Relaxed structures: amorphous SiO2/HfO2 with an oxide layer of 75% Sn and 25% Dy

Each slab has the added oxide between SiO2 below and HfO2 above. Learned potentials melted, quenched and relaxed it. DFT then relaxed only its middle, for up to 12 steps.

A slab (Dy2Hf24O111Si24Sn6), relaxed in r2SCAN:
167
Lattice="10.5 0 0 0 10.5 0 0 0 29" pbc="T T F"
O 6.931 1.698 5.049
O 6.355 4.455 5.279
O 7.755 9.486 5.273
O 8.863 3.273 5.398
O 6.727 7.056 5.548
O 9.401 7.14 5.636
Si 7.271 3.165 5.693
Si 6.895 0.259 5.851
O 0.881 2.665 5.886
Si 8.002 7.991 5.935
O 5.298 10.439 5.853
O 4.234 6.1 5.963
Si 5.842 5.8 6.094
O 1.516 6.285 6.102
O 3.029 1.208 6.471
Si 10.006 3.238 6.535
O 3.01 3.944 6.493
Si 10.464 6.344 6.642
Si 2.876 5.554 6.687
Si 2.219 2.569 6.805
O 10.113 4.796 6.981
Si 4.367 0.51 7.056
O 7.133 3.147 7.306
O 7.339 0.576 7.409
O 8.03 8.326 7.52
O 6.109 5.636 7.681
O 9.803 2.257 7.854
O 5.075 1.674 7.959
O 4.183 9.731 8.018
O 10.271 7.116 8.066
Si 6.678 1.872 8.176
O 2.779 5.827 8.287
O 1.797 2.549 8.385
Si 8.895 7.682 8.724
Si 0.344 2.216 9.06
Si 6.457 6.268 9.101
O 5.679 7.683 9.172
O 8.012 6.579 9.443
Si 4.767 9.012 9.351
O 0.21 0.778 9.731
O 6.768 2.321 9.732
O 9.461 8.878 9.671
O 10.207 3.417 9.926
Si 2.584 5.447 9.967
O 6.326 4.965 10.072
O 3.469 8.524 10.154
O 5.569 10.117 10.253
O 1.367 6.465 10.475
O 4.041 5.926 10.626
Si 10.325 9.933 10.553
Si 6.636 3.543 10.78
O 2.333 4.081 10.815
O 1.283 9.485 11.096
Si 9.567 3.722 11.35
Si 2.763 9.09 11.475
O 7.997 3.422 11.624
O 9.691 5.29 11.595
Si 0.363 6.361 11.753
O 9.419 10.322 11.825
Si 5.292 10.418 11.843
Si 4.855 5.47 11.946
O 5.437 3.867 11.954
O 3.657 10.335 12.037
O 10.214 7.716 12.22
O 5.874 1.353 12.303
O 10.43 2.797 12.353
O 5.923 6.58 12.401
O 2.836 7.914 12.605
O 5.96 9.217 12.673
O 1.28 5.765 13.023
Dy 2.064 3.374 13.116
O 3.73 5.366 13.167
Sn 9.253 9.046 13.334
Si 2.644 6.569 13.43
Si 6.223 7.825 13.464
O 1.264 1.01 13.837
O 7.801 7.834 13.827
Sn 5.563 2.531 13.88
Sn 9.966 1.928 14.093
O 8.67 0.343 14.15
O 3.675 2.351 14.358
O 5.249 7.654 14.719
O 0.295 8.881 14.725
O 6.141 4.149 14.824
O 0.554 3.473 14.851
O 2.491 6.903 14.989
O 8.503 2.743 15.183
O 5.959 1.092 15.297
Hf 1.366 0.06 15.493
O 3.29 9.773 15.708
O 9.976 5.83 15.913
Sn 7.906 0.786 15.997
Hf 0.619 7.32 16.012
Sn 3.931 7.867 16.188
O 10.212 0.933 16.322
Hf 4.149 1.19 16.441
Sn 9.69 3.963 16.376
O 7.79 9.454 16.595
Hf 5.984 4.587 16.731
O 2.184 1.385 16.81
O 4.716 3.098 17.05
O 4.659 6.107 16.99
O 7.952 4.487 17.409
O 2.118 7.469 17.37
O 10.299 8.417 17.414
O 7.562 1.887 17.558
O 0.523 3.422 17.769
O 4.573 8.478 17.976
O 7.705 7.015 18.18
O 4.511 0.735 18.331
Hf 8.452 8.83 18.347
Hf 0.668 1.316 18.482
O 9.491 0.124 18.785
O 1.695 10.163 18.849
O 5.802 4.917 18.996
Hf 4.359 6.478 19.082
Hf 1.106 8.365 19.068
Dy 4.341 3.011 19.205
O 2.894 4.976 19.275
Hf 7.916 5.517 19.277
O 6.912 10.026 19.286
Hf 7.96 1.369 19.386
O 9.853 5.239 19.38
Hf 4.995 9.632 19.494
Hf 1.039 4.245 19.596
O 2.184 2.429 19.696
O 9.764 2.419 19.835
O 6.262 2.337 19.942
O 2.848 7.708 19.906
O 5.813 7.665 19.935
O 9.76 7.994 19.871
O 0.928 0.946 21.489
O 4.431 0.946 21.488
O 7.926 0.94 21.486
O 0.922 6.195 21.486
O 4.429 6.197 21.484
O 7.932 6.19 21.484
O 0.929 3.471 21.677
O 4.428 3.472 21.675
O 7.928 3.466 21.68
O 0.928 8.721 21.678
O 4.428 8.723 21.675
O 7.93 8.717 21.677
Hf 2.678 2.355 21.97
Hf 6.177 2.353 21.971
Hf 9.679 2.352 21.969
Hf 2.677 7.607 21.967
Hf 6.177 7.604 21.965
Hf 9.678 7.601 21.971
Hf 0.928 4.939 23.068
Hf 4.428 4.94 23.066
Hf 7.928 4.938 23.069
Hf 0.929 10.188 23.07
Hf 4.429 10.189 23.069
Hf 7.928 10.186 23.069
O 2.679 0.98 23.44
O 6.179 0.98 23.445
O 9.676 0.978 23.441
O 2.676 6.23 23.436
O 6.178 6.231 23.437
O 9.675 6.228 23.445
O 2.679 3.79 23.495
O 6.175 3.79 23.495
O 9.68 3.787 23.495
O 2.679 9.038 23.497
O 6.177 9.038 23.492
O 9.679 9.037 23.497

A slab (Dy2Hf24O111Si24Sn6), relaxed in r2SCAN:
167
Lattice="10.5 0 0 0 10.5 0 0 0 30" pbc="T T F"
O 0.493 5.216 5.479
O 2.573 7.153 5.666
O 10.473 7.84 5.921
O 10.097 2.412 6.082
Si 1.056 6.641 6.104
O 5.292 7.533 6.186
O 3.752 9.564 6.218
O 7.954 8.522 6.332
Si 0.107 3.94 6.471
O 7.368 5.939 6.546
Si 3.743 7.962 6.519
O 5.491 1.182 6.685
Si 6.806 7.455 6.802
O 10.063 10.273 6.809
Si 9.496 8.738 6.874
O 2.925 1.389 6.957
Si 4.159 0.345 7.111
O 8.011 1.134 7.218
Si 9.605 1.288 7.19
O 1.523 3.655 7.175
O 6.892 3.44 7.339
O 9.396 4.462 7.408
Si 6.64 1.864 7.616
Si 7.82 4.749 7.572
O 1.114 6.364 7.696
Si 2.595 2.684 7.848
O 3.295 7.754 8.083
O 3.906 3.559 8.167
O 6.683 7.696 8.414
O 9.544 8.254 8.435
O 5.128 5.672 8.635
O 4.412 10.347 8.647
O 10.08 1.79 8.684
Si 2.109 6.927 8.828
O 7.615 5.301 9.09
O 6.284 1.548 9.181
O 2.072 2.208 9.284
Si 4.027 4.717 9.288
Si 6.416 6.373 9.298
O 2.712 5.608 9.608
O 1.295 7.924 9.803
Si 5.11 0.675 9.939
Si 0.578 2.077 9.915
Si 10.219 8.336 9.865
O 9.828 9.856 10.188
O 3.93 1.457 10.648
O 10.252 3.294 10.609
O 4.795 4.189 10.657
O 7.438 3.326 10.798
O 6.277 6.882 10.82
O 9.582 7.443 11.055
O 0.782 1.012 11.197
O 5.892 0.076 11.304
Si 8.881 2.96 11.476
Si 9.881 0.168 11.564
Si 6.095 3.759 11.579
O 8.8 1.331 11.679
Sn 3.021 2.199 12.27
Si 6.479 6.61 12.399
O 5.556 2.531 12.488
O 6.507 4.991 12.563
Si 9.387 7.897 12.616
Si 5.697 0.879 12.734
O 9.659 9.523 12.709
O 9.006 3.721 12.83
O 7.886 7.256 12.977
O 5.247 7.116 13.282
O 4.164 0.614 13.351
O 10.351 7.103 13.622
O 6.841 0.73 13.841
Dy 9.451 5.109 14.226
O 1.799 1.196 14.583
Si 4.516 6.612 14.67
O 3.156 7.502 14.723
O 4.427 5.005 14.848
O 1.009 5.241 14.857
O 10.349 3.13 15.251
Sn 3.516 0.48 15.352
Sn 1.341 7.124 15.38
Si 0.616 1.731 15.589
O 5.244 9.938 15.623
Sn 6.627 0.993 15.815
O 9.989 0.675 15.917
O 4.693 2.056 15.935
O 5.566 6.94 15.899
O 0.448 8.705 15.868
O 7.332 2.785 16.347
O 7.676 9.639 16.303
O 9.351 5.686 16.402
Dy 5.341 4.073 16.578
Hf 0.604 4.358 16.735
Sn 6.049 8.587 16.85
O 1.54 2.386 16.865
O 2.844 9.996 16.895
O 2.018 5.924 16.991
Sn 9.586 9.586 17.028
O 6.441 1.042 18.011
O 9.537 3.911 18.151
Hf 8.43 6.035 18.15
O 6.822 7.295 18.224
O 9.366 7.913 18.166
O 6.933 4.368 18.346
O 9.041 0.659 18.371
Hf 8.033 2.409 18.457
O 4.228 3.171 18.477
O 5.029 9.236 18.471
O 1.53 4.146 18.642
O 1.478 7.783 18.583
O 1.174 0.426 18.659
Hf 2.335 2.107 18.797
Hf 2.736 9.383 18.799
O 4.647 5.7 18.872
Hf 2.633 6.091 18.936
O 3.656 0.666 19.525
Hf 5.607 0.506 19.78
O 3.619 7.745 19.834
O 3.714 3.55 19.913
O 9.467 5.918 19.864
Hf 5.592 7.603 19.919
Hf 5.681 4.281 19.958
Hf 0.001 7.835 20.032
Hf 10.256 0.591 20.129
Hf 0.025 4.124 20.057
O 6.611 2.362 20.229
O 9.275 2.47 20.196
O 9.411 9.371 20.41
O 1.338 2.363 20.495
O 1.448 5.843 20.543
O 6.488 9.356 20.519
O 6.657 5.915 20.564
O 1.488 9.37 20.577
O 0.245 0.614 22.15
O 0.246 4.115 22.146
O 0.243 7.614 22.147
O 5.494 0.617 22.154
O 5.494 4.12 22.156
O 5.494 7.617 22.157
O 8.024 0.613 22.34
O 8.024 4.113 22.341
O 8.021 7.611 22.348
O 2.774 0.613 22.354
O 2.775 4.112 22.35
O 2.774 7.615 22.352
Hf 1.661 2.363 22.635
Hf 6.909 2.362 22.631
Hf 1.662 5.863 22.632
Hf 6.907 5.861 22.639
Hf 1.66 9.362 22.635
Hf 6.909 9.363 22.634
Hf 4.248 0.613 23.742
Hf 9.495 0.611 23.732
Hf 4.247 4.113 23.743
Hf 9.497 4.11 23.731
Hf 4.247 7.613 23.744
Hf 9.498 7.609 23.733
O 0.292 2.366 24.106
O 5.544 2.366 24.108
O 0.293 5.86 24.103
O 5.544 5.864 24.118
O 0.293 9.359 24.106
O 5.546 9.366 24.112
O 3.102 2.363 24.167
O 8.351 2.361 24.155
O 3.101 5.864 24.163
O 8.352 5.859 24.161
O 3.103 9.364 24.166
O 8.352 9.364 24.156

A slab (Dy2Hf24O111Si24Sn6), relaxed in r2SCAN:
167
Lattice="10.5 0 0 0 10.5 0 0 0 29" pbc="T T F"
O 1.396 0.926 5.106
O 4.021 1.155 5.148
O 2.792 8.955 5.153
O 6.609 2.054 5.302
O 0.823 3.657 5.412
Si 2.76 0.124 5.566
O 9.337 1.757 5.553
O 4.261 6.503 5.603
O 4.731 3.863 5.676
Si 0.438 2.083 5.796
Si 5.057 2.26 5.834
O 1.676 6.366 6.001
Si 2.963 7.455 5.984
O 9.622 5.495 6.213
Si 7.914 2.068 6.307
Si 0.707 5.04 6.35
Si 5.08 5.308 6.401
O 6.716 5.609 6.414
O 8.079 3.522 7.011
Si 8.201 5.135 6.983
O 2.84 0.066 7.186
O 0.707 1.94 7.378
O 5.08 1.998 7.447
O 7.493 1.018 7.497
O 3.342 8.028 7.461
O 5.368 9.921 7.76
O 1.086 4.467 7.862
O 4.499 5.243 7.931
Si 3.788 9.513 7.954
Si 6.01 0.874 8.176
O 8.447 5.785 8.44
Si 0.792 3.009 8.581
O 2.016 2.349 9.513
Si 4.483 5.479 9.544
O 3.542 9.457 9.553
O 5.997 1.249 9.713
O 4.721 7.055 9.846
O 10.33 3.101 9.921
Si 8.659 6.417 9.901
O 8.442 7.97 10.104
O 5.566 4.561 10.313
O 3.115 5.053 10.315
O 10.212 6.104 10.369
Si 4.238 8.411 10.578
O 8.277 0.552 10.826
Si 1.089 2.485 10.855
Si 6.984 1.45 10.976
O 7.77 5.62 10.991
O 7.411 2.983 11.223
O 5.577 9.067 11.211
Si 6.769 4.449 11.385
O 0.592 1.22 11.719
O 3.108 8.086 11.692
Dy 8.863 9.3 11.704
O 1.881 3.381 11.935
Si 2.675 4.789 11.852
Si 0.159 6.452 11.855
O 0.449 8.09 12.065
O 6.031 0.998 12.235
O 1.57 5.873 12.224
Si 5.852 9.919 12.571
Si 1.954 8.43 12.75
O 6.419 4.601 12.983
O 3.773 4.966 13.013
O 9.606 6.007 12.973
O 1.86 9.992 13.134
Si 0.702 0.62 13.229
O 7.246 9.418 13.247
O 4.555 9.644 13.459
O 9.78 10.442 13.56
O 2.179 7.615 14.126
O 1.146 1.7 14.362
Si 9.284 5.809 14.549
Sn 6.922 3.562 14.565
O 8.196 7.004 14.79
O 8.719 4.328 14.879
Sn 4.147 5.316 14.889
O 7.211 1.732 15.025
O 4.772 3.292 14.956
O 4.934 7.186 15.007
Dy 8.233 10.398 15.128
Sn 4.395 9.271 15.314
O 0.085 5.951 15.487
O 4.097 0.727 15.622
Sn 1.286 7.45 15.906
O 6.157 5.049 16.003
Sn 6.697 7.054 15.982
Si 4.282 2.21 16.096
O 10.137 8.7 16.115
O 6.262 9.178 16.126
Sn 1.059 1.541 16.296
O 2.721 5.629 16.255
O 2.75 8.932 16.327
O 2.76 2.748 16.485
O 9.787 0.741 16.57
O 5.109 2.47 17.494
O 7.424 7.619 17.731
O 0.719 2.834 17.836
O 1.37 0.211 17.936
Hf 9.991 9.503 17.904
O 8.076 2.744 18.046
Hf 2.575 4.308 18.007
O 1.22 8 17.97
O 8.05 5.232 18.115
O 4.556 7.921 18.054
O 8.026 10.247 18.126
O 4.507 5.022 18.22
O 0.837 5.331 18.158
O 4.552 10.456 18.212
Hf 6.355 4.027 18.303
Hf 2.914 9.209 18.444
Hf 6.234 9.234 18.422
Hf 9.665 4.041 18.512
O 2.87 2.643 19.331
O 9.649 7.914 19.369
Hf 8.078 1.356 19.521
Hf 4.575 1.482 19.532
Hf 7.984 6.726 19.544
Hf 1.077 1.523 19.61
Hf 4.513 6.599 19.592
Hf 0.955 6.758 19.602
O 6.238 2.64 19.783
O 9.936 0.162 19.868
O 2.685 5.354 19.942
O 2.781 7.854 19.926
O 6.331 0.136 20.022
O 9.81 2.668 19.956
O 6.294 5.334 19.987
O 6.289 7.892 19.95
O 2.746 0.151 20.063
O 9.729 5.413 20.081
O 1.029 1.265 21.686
O 4.539 1.265 21.688
O 8.029 1.266 21.689
O 1.034 6.517 21.686
O 4.537 6.514 21.687
O 8.031 6.516 21.687
O 1.034 3.986 21.875
O 4.536 3.984 21.877
O 8.038 3.986 21.879
O 1.029 9.237 21.89
O 4.533 9.236 21.887
O 8.027 9.235 21.888
Hf 2.785 5.099 22.164
Hf 6.286 5.102 22.164
Hf 9.785 5.1 22.166
Hf 2.781 10.347 22.171
Hf 9.778 10.349 22.173
Hf 6.281 10.352 22.176
Hf 1.032 2.513 23.27
Hf 4.533 2.513 23.271
Hf 8.033 2.514 23.273
Hf 1.03 7.759 23.276
Hf 4.532 7.76 23.276
Hf 8.028 7.76 23.277
O 2.781 1.214 23.643
O 9.779 1.214 23.645
O 2.781 6.46 23.642
O 6.282 6.463 23.646
O 9.782 6.462 23.644
O 6.282 1.217 23.652
O 2.782 3.655 23.689
O 6.284 3.66 23.691
O 9.786 3.658 23.695
O 2.781 8.903 23.698
O 6.278 8.907 23.705
O 9.777 8.904 23.7

A slab (Dy2Hf24O111Si24Sn6), relaxed in r2SCAN:
167
Lattice="10.5 0 0 0 10.5 0 0 0 29" pbc="T T F"
O 1.267 0.123 5.051
O 6.557 0.323 5.245
O 2.345 2.781 5.223
O 0.49 7.967 5.155
O 9.202 10.196 5.292
O 3.813 0.568 5.363
O 9.549 5.747 5.543
Si 0.176 9.542 5.623
Si 2.338 1.19 5.68
O 1.743 5.409 5.708
O 5.148 8.707 5.652
O 7.135 4.186 5.869
O 4.388 4.452 5.936
Si 0.481 6.482 5.941
Si 5.132 10.328 5.908
O 7.004 6.656 5.964
Si 2.765 4.144 6.078
Si 8.097 5.47 6.244
Si 7.849 10.387 6.176
Si 6.256 7.944 6.583
Si 5.749 4.013 6.759
O 7.51 8.94 6.847
O 0.181 9.492 7.237
O 1.971 1.234 7.264
O 5.652 2.505 7.313
O 7.8 0.941 7.437
O 5.297 0.058 7.534
O 0.517 6.892 7.515
O 2.685 3.723 7.648
O 8.501 5.274 7.82
O 5.387 7.601 7.913
Si 6.307 1.23 8.085
O 5.978 4.854 8.15
Si 0.326 8.301 8.305
Si 2.272 2.344 8.393
Si 7.39 5.101 8.977
O 9.344 8.096 8.986
O 3.532 1.772 9.229
O 1.03 2.38 9.438
Si 5.426 7.137 9.431
O 4.11 6.225 9.511
O 1.244 8.743 9.59
O 6.125 1.667 9.661
O 6.907 6.477 9.67
O 7.477 9.961 9.817
O 8.032 4.177 10.111
Si 8.573 8.875 10.163
Si 4.648 2.183 10.299
O 4.619 3.796 10.416
O 2.179 4.928 10.57
Si 3.785 5.157 10.644
O 5.476 7.998 10.816
Si 0.65 1.875 10.967
O 9.716 9.722 11.02
Si 0.811 9.382 11.059
O 1.352 0.405 11.24
O 9.576 2.065 11.232
Dy 7.736 0.938 11.439
O 8.109 7.929 11.398
O 4.499 1.452 11.701
Si 1.292 4.516 11.858
Si 6.626 7.468 11.863
O 1.362 2.932 12.002
O 10.345 5.304 12.001
Sn 8.307 4.334 12.074
O 4.221 5.796 12.069
O 6.876 2.891 12.245
O 1.124 8.274 12.245
O 6.982 5.91 12.419
O 2.034 5.339 13.138
O 6.611 0.403 13.258
Sn 0.444 6.736 13.327
O 6.274 8.136 13.319
Hf 5.386 2.121 13.353
Si 3.765 5.201 13.527
O 4.115 3.651 13.551
O 8.893 3.644 13.803
O 9.108 6.485 14.032
Sn 7.193 6.786 14.465
O 4.261 6.026 14.776
Hf 6.32 10.036 15.109
O 5.08 1.36 15.21
O 6.772 5.043 15.229
O 0.745 6.013 15.204
Sn 9.697 4.54 15.338
O 0.633 3.231 15.435
O 7.366 8.246 15.78
O 7.567 0.614 16.041
O 2.222 7.825 16.033
O 2.322 1.302 16.209
O 4.766 9.334 16.163
Sn 5.195 5.03 16.423
Si 0.967 2.092 16.548
O 3.691 3.752 16.53
Si 0.935 7.063 16.543
O 10.243 1.05 16.627
O 10.098 7.935 16.63
O 8.996 5.4 16.915
Sn 4.077 1.7 16.969
Hf 3.588 8.428 17.38
Hf 8.624 0.858 17.695
O 6.247 3.747 17.678
O 4.187 6.256 17.679
Hf 8.364 7.777 17.656
O 1.306 6.109 17.855
O 1.082 2.976 17.973
O 6.917 6.393 18.117
O 2.263 9.654 18.188
O 5.278 0.72 18.277
O 7.705 9.569 18.276
O 8.713 2.679 18.463
Hf 2.886 4.461 18.484
Hf 8.009 4.566 18.54
O 3.58 2.593 18.746
O 9.527 7.523 19.225
O 4.675 8.341 19.159
O 9.958 0.607 19.291
Hf 6.126 9.816 19.623
Hf 0.113 2.663 19.724
Dy 5.524 2.781 19.666
O 9.674 4.599 19.737
Hf 5.55 6.507 19.68
Hf 1.044 9.921 19.686
O 4.309 4.861 19.791
Hf 0.419 6.296 19.802
O 1.648 4.493 20.122
O 6.925 1.055 20.244
O 6.889 4.678 20.195
O 1.581 7.968 20.248
O 1.68 1.19 20.268
O 6.898 8.015 20.276
O 5.722 6.317 21.846
O 0.479 2.818 21.855
O 5.725 2.823 21.86
O 0.47 6.322 21.859
O 0.472 9.812 21.861
O 5.725 9.813 21.854
O 8.252 2.82 22.049
O 2.996 6.317 22.047
O 3 9.815 22.049
O 3.003 2.816 22.054
O 8.249 6.32 22.058
O 8.251 9.821 22.062
Hf 1.888 1.066 22.34
Hf 7.138 1.07 22.344
Hf 1.886 4.567 22.338
Hf 7.135 4.57 22.339
Hf 1.882 8.067 22.343
Hf 7.138 8.069 22.339
Hf 4.471 2.817 23.443
Hf 9.722 2.819 23.438
Hf 4.473 6.316 23.43
Hf 9.72 6.319 23.446
Hf 4.471 9.814 23.436
Hf 9.723 9.818 23.448
O 0.516 1.069 23.811
O 5.764 1.066 23.812
O 0.515 4.57 23.811
O 5.765 4.574 23.811
O 0.514 8.069 23.821
O 5.764 8.063 23.807
O 3.325 1.065 23.867
O 8.576 1.075 23.872
O 3.324 4.568 23.864
O 8.574 4.567 23.868
O 3.324 8.067 23.863
O 8.573 8.07 23.873

A slab (Dy2Hf24O111Si24Sn6), relaxed in r2SCAN:
167
Lattice="10.5 0 0 0 10.5 0 0 0 29" pbc="T T F"
O 7.506 3.908 5.181
O 5.923 6.235 5.37
O 10.264 2.8 5.458
Si 6.281 4.722 5.942
Si 8.931 3.667 5.967
O 4.933 3.802 6.014
O 3.517 6.931 5.999
O 5.306 8.948 6.012
O 1.143 0.468 6.088
O 2.437 2.69 6.094
Si 5.055 7.336 6.236
O 4.754 1.205 6.306
O 9.44 5.187 6.277
Si 0.943 2.064 6.373
O 1.452 8.335 6.494
Si 3.985 2.627 6.643
O 1.377 5.684 6.819
Si 2.263 7.018 7.002
Si 4.836 10.209 6.971
Si 1.723 9.815 7.073
O 8.547 2.899 7.349
O 6.855 5.044 7.431
O 3.308 9.922 7.398
Si 10.419 5.594 7.498
O 5.298 7.05 7.823
O 0.447 2.175 7.943
O 3.798 2.827 8.247
O 10.167 6.987 8.274
O 5.816 10.239 8.276
Si 6.586 6.3 8.415
Si 9.658 3 8.528
O 7.691 7.498 8.48
O 1.031 9.946 8.495
O 2.628 7.058 8.583
O 10.247 4.505 8.68
Si 9.069 7.478 9.345
Si 4.941 10.151 9.731
O 3.674 0.718 9.783
Si 3.835 2.383 9.769
O 9.194 2.255 9.875
O 4.317 8.677 9.918
O 9.643 8.867 9.932
O 6.415 5.803 9.962
Si 3.017 7.709 10.018
Si 0.619 9.528 9.954
O 5.291 2.594 10.49
O 2.616 2.952 10.612
O 8.839 6.485 10.603
O 1.751 8.577 10.59
O 0.606 0.454 10.746
O 5.786 0.086 11.044
Si 9.787 1.442 11.144
O 3.296 6.553 11.101
Si 7.479 5.825 11.203
O 8.767 0.276 11.641
Si 5.568 1.565 11.746
O 7.733 4.372 11.801
Dy 2.068 1.678 12.121
O 10.467 2.312 12.276
O 7.008 6.72 12.486
O 6.917 1.83 12.566
O 4.274 1.736 12.736
Si 3.579 6.393 12.682
O 4.428 5.035 12.91
Si 8.921 10.131 13.095
O 4.417 7.708 13.204
O 10.405 9.433 13.271
O 7.84 8.982 13.399
Sn 7.395 3.477 13.47
O 2.223 6.381 13.592
Si 7.863 7.396 13.675
O 2.479 9.408 13.786
O 9.346 6.744 13.896
O 2.182 2.849 14.027
O 8.787 0.834 14.16
Sn 4.011 3.663 14.264
Si 3.952 8.8 14.294
Si 1.002 9.345 14.448
O 4.961 9.972 14.563
O 5.83 3.172 14.715
O 8.433 4.161 14.944
O 0.857 0.275 15.243
O 7.268 7.045 15.242
Sn 2.214 6.388 15.57
O 0.794 8.224 15.613
Hf 1.748 1.938 15.74
Sn 9.223 5.792 15.664
O 3.602 8.018 15.727
Dy 5.711 0.996 15.812
O 3.43 4.814 15.822
Sn 9.099 0.901 16.059
O 3.799 2.194 16.117
O 0.588 5.402 16.084
O 7.595 2.127 16.305
O 7.489 10.006 16.301
O 10.397 2.491 16.36
Sn 7.244 8.194 16.916
O 9.102 7.468 17.298
O 5.04 10.102 17.542
O 8.921 4.856 17.562
O 2.128 7.132 17.584
O 5.6 7.43 17.623
O 9.802 10.29 17.566
Hf 7.313 3.505 17.743
O 5.561 4.632 17.745
O 1.946 1.989 17.769
Hf 0.46 8.505 17.812
O 2.119 9.724 17.795
Hf 3.814 8.482 17.872
Hf 3.878 3.301 18.038
O 2.054 4.362 18.091
O 5.811 2.135 18.161
Hf 0.265 3.222 18.293
O 8.764 2.34 18.643
Hf 5.425 0.524 19.293
Hf 2.091 0.6 19.319
Hf 2.096 5.907 19.316
Hf 5.638 5.985 19.277
Hf 9.012 6.031 19.288
O 0.3 7.09 19.284
Hf 9.21 0.557 19.4
O 3.844 7.067 19.391
O 7.369 7.105 19.375
O 3.749 1.804 19.47
O 0.425 1.776 19.691
O 7.342 4.525 19.71
O 7.333 10.238 19.66
O 0.179 4.609 19.788
O 3.908 4.563 19.768
O 0.33 9.7 19.75
O 3.82 9.732 19.773
O 2.077 0.463 21.439
O 5.578 0.467 21.439
O 9.079 0.462 21.44
O 2.076 5.711 21.423
O 5.574 5.715 21.422
O 9.08 5.711 21.426
O 2.077 3.181 21.624
O 5.579 3.186 21.626
O 9.081 3.181 21.622
O 2.077 8.436 21.63
O 5.579 8.44 21.634
O 9.077 8.435 21.63
Hf 0.33 4.298 21.905
Hf 3.827 4.297 21.904
Hf 7.331 4.297 21.902
Hf 0.327 9.55 21.922
Hf 3.828 9.55 21.921
Hf 7.329 9.551 21.923
Hf 2.078 1.713 23.021
Hf 5.579 1.715 23.021
Hf 9.08 1.715 23.02
Hf 2.076 6.957 23.012
Hf 5.577 6.957 23.012
Hf 9.077 6.959 23.013
O 0.331 0.416 23.398
O 3.829 0.415 23.397
O 7.329 0.418 23.398
O 0.328 2.86 23.439
O 3.827 2.858 23.437
O 7.331 2.86 23.436
O 0.331 5.662 23.382
O 3.826 5.66 23.38
O 7.326 5.663 23.376
O 0.326 8.103 23.443
O 3.826 8.101 23.441
O 7.328 8.103 23.445
